Relaxed surfaces of PbHfS3 (R3c)

Miller indices refer to the conventional cell with roughly a = 6.8 Å, c = 17.6 Å. A slab's termination, or an adsorbate's site, needn't be the most stable one. Unless it was free, the lattice is the bulk crystal's, which may come from another functional.

A (01-12) slab (6 Hf, 6 Pb and 18 S atoms), relaxed in r2SCAN+rVV10 with the first 10 atoms held:
30
Lattice="6.9252 0 0 0 6.9469 0 0 0 27.6325" pbc="T T F"
S 4.072 3.459 12.405
S 6.316 6.932 12.405
Pb 3.463 0.549 12.741
Pb 0 4.023 12.741
S 1.469 2.079 14.365
S 1.993 5.553 14.365
Hf 0 0.139 14.897
Hf 3.463 3.613 14.897
S 4.847 1.472 15.228
S 5.541 4.945 15.228
S 2.928 3.43 7.464
S 0.535 6.903 7.464
Pb 3.204 0.6 7.896
Pb 0.259 4.073 7.896
S 5.572 2.219 9.609
S 4.816 5.692 9.609
Hf 6.902 0.183 9.827
Hf 3.486 3.656 9.827
S 2.157 1.409 10.318
S 1.306 4.882 10.318
S 2.771 3.459 17.355
S 0.692 6.933 17.355
Pb 3.644 0.496 17.762
Pb 6.744 3.969 17.762
S 5.431 2.031 19.544
S 4.957 5.505 19.544
Hf 0.177 0.117 19.639
Hf 3.286 3.591 19.639
S 2.113 1.453 20.302
S 1.35 4.926 20.302

A (02-21) slab (8 Hf, 8 Pb and 24 S atoms), relaxed in r2SCAN+rVV10 with the first 15 atoms held:
40
Lattice="6.9252 0 0 -3.4626 11.5365 0 0 0 26.4314" pbc="T T F"
S -0.609 9.414 11.483
Pb 3.463 10.067 11.548
S 2.079 3.567 11.93
Hf 0 2.22 12.197
S 4.932 0.606 12.367
S 4.072 6.27 12.96
Pb 0 6.923 13.025
S 1.384 0.423 13.407
Hf 0 10.613 13.674
S 1.993 8.998 13.844
S -0.609 3.126 14.436
Pb 3.463 3.779 14.501
S -1.384 8.815 14.883
Hf 3.463 7.469 15.151
S 1.469 5.854 15.321
S 6.011 1.752 7.305
S -1.224 10.185 7.693
Hf -3.298 11.373 8.21
S 2.804 3.94 8.527
Pb 0.079 4.418 8.474
S 1.974 9.856 8.977
S 4.811 6.964 9.32
Hf -0.267 8.55 9.313
Pb 4.013 1.601 9.416
S 1.245 6.635 10.127
S 0.92 0.864 10.209
Hf 3.327 5.313 10.506
S 5.539 3.711 10.725
Pb 0.115 0.889 15.929
S 0.764 11.518 15.893
S 4.679 5.597 16.454
Hf 0.019 4.551 16.881
S 2.015 2.893 17.069
S 2.988 8.625 17.351
Pb 0.201 9.123 17.495
Hf 3.722 1.373 17.793
S 5.766 2.576 18.106
S 0.525 5.977 18.703
Pb 3.219 6.354 18.72
S -0.268 11.219 19.293
